Relaxed crystal structures

Pd4Au3Al (I4/mmm), relaxed in r2SCAN:
{"group": "I4/mmm", "cell": {"a": 4.13, "c": 14.713}, "sites": [["Pd", "8g", 0, 0.5, 0.1181], ["Au", "2a", 0, 0, 0], ["Au", "4e", 0, 0, 0.2491], ["Al", "2b", 0, 0, 0.5]]}

Ti4Re3Al (Pmmm), relaxed in r2SCAN:
{"group": "Pmmm", "cell": {"a": 3.163, "b": 4.393, "c": 8.742}, "sites": [["Ti", "1a", 0, 0, 0], ["Ti", "1c", 0, 0, 0.5], ["Ti", "2r", 0, 0.5, 0.2407], ["Re", "1f", 0.5, 0.5, 0], ["Re", "2s", 0.5, 0, 0.2563], ["Al", "1h", 0.5, 0.5, 0.5]]}

Ni4AlGe3 (Cm), relaxed in r2SCAN:
{"group": "Cm", "cell": {"a": 11.551, "b": 3.847, "c": 4.839, "beta": 102.06}, "sites": [["Ni", "2a", 0, 0, 0], ["Ni", "2a", 0.0015, 0, 0.5015], ["Ni", "2a", 0.2052, 0, 0.3347], ["Ni", "2a", 0.7913, 0, 0.6722], ["Al", "2a", 0.4224, 0, 0.6981], ["Ge", "2a", 0.1858, 0, 0.8296], ["Ge", "2a", 0.5668, 0, 0.2904], ["Ge", "2a", 0.8147, 0, 0.1807]]}

Ni4AlGe3 (R3), relaxed in r2SCAN:
{"group": "R3", "cell": {"a": 6.482, "c": 8.188}, "sites": [["Ni", "3a", 0, 0, 0.14], ["Ni", "9b", 0.3545, 0.4295, 0.2729], ["Al", "3a", 0, 0, 0.8358], ["Ge", "9b", 0.9583, 0.2368, 0.3748]]}

NiGe (P213), relaxed in r2SCAN:
{"group": "P2_13", "cell": {"a": 4.672}, "sites": [["Ni", "4a", 0.1084, 0.1084, 0.1084], ["Ge", "4a", 0.4079, 0.4079, 0.4079]]}

Hf4AlC3 (P63/mmc), relaxed in r2SCAN:
{"group": "P6_3/mmc", "cell": {"a": 3.287, "c": 24.914}, "sites": [["Hf", "4e", 0, 0, 0.1563], ["Hf", "4f", "1/3", "2/3", 0.0519], ["Al", "2c", "1/3", "2/3", 0.25], ["C", "2a", 0, 0, 0], ["C", "4f", "1/3", "2/3", 0.6097]]}

Ba4AlSi3 (Pmm2), relaxed in r2SCAN:
{"group": "Pmm2", "cell": {"a": 4.244, "b": 5.069, "c": 12.359}, "sites": [["Ba", "1a", 0, 0, 0], ["Ba", "1b", 0, 0.5, 0.4823], ["Ba", "1c", 0.5, 0, 0.2677], ["Ba", "1d", 0.5, 0.5, 0.7732], ["Al", "1a", 0, 0, 0.6812], ["Si", "1b", 0, 0.5, 0.1891], ["Si", "1c", 0.5, 0, 0.5655], ["Si", "1d", 0.5, 0.5, 0.0777]]}

Ba4AlSi3 (Amm2), relaxed in r2SCAN:
{"group": "Amm2", "cell": {"a": 8.452, "b": 5.061, "c": 12.458}, "sites": [["Ba", "2a", 0, 0, 0], ["Ba", "2b", 0.5, 0, 0.0022], ["Ba", "4c", 0.2635, 0, 0.2801], ["Al", "2a", 0, 0, 0.6976], ["Si", "2b", 0.5, 0, 0.6913], ["Si", "4c", 0.2542, 0, 0.5818]]}
